Relaxed surfaces of MgAsTl (P4/nmm)

Miller indices refer to the conventional cell with roughly a = 4.4 Å, c = 7.4 Å. A slab's termination, or an adsorbate's site, needn't be the most stable one. Unless it was free, the lattice is the bulk crystal's, which may come from another functional.

A (001) slab (4 As, 4 Mg and 4 Tl atoms), relaxed in r2SCAN:
12
Lattice="4.5884 0 0 0 4.5884 0 0 0 27.0054" pbc="T T F"
Tl 3.441 3.441 7.107
As 1.147 1.147 8.384
Mg 3.441 1.147 9.828
Mg 1.147 3.441 9.828
As 3.441 3.441 11.242
Tl 1.147 1.147 12.508
Tl 3.441 3.441 14.498
As 1.147 1.147 15.763
Mg 3.441 1.147 17.177
Mg 1.147 3.441 17.177
As 3.441 3.441 18.621
Tl 1.147 1.147 19.898
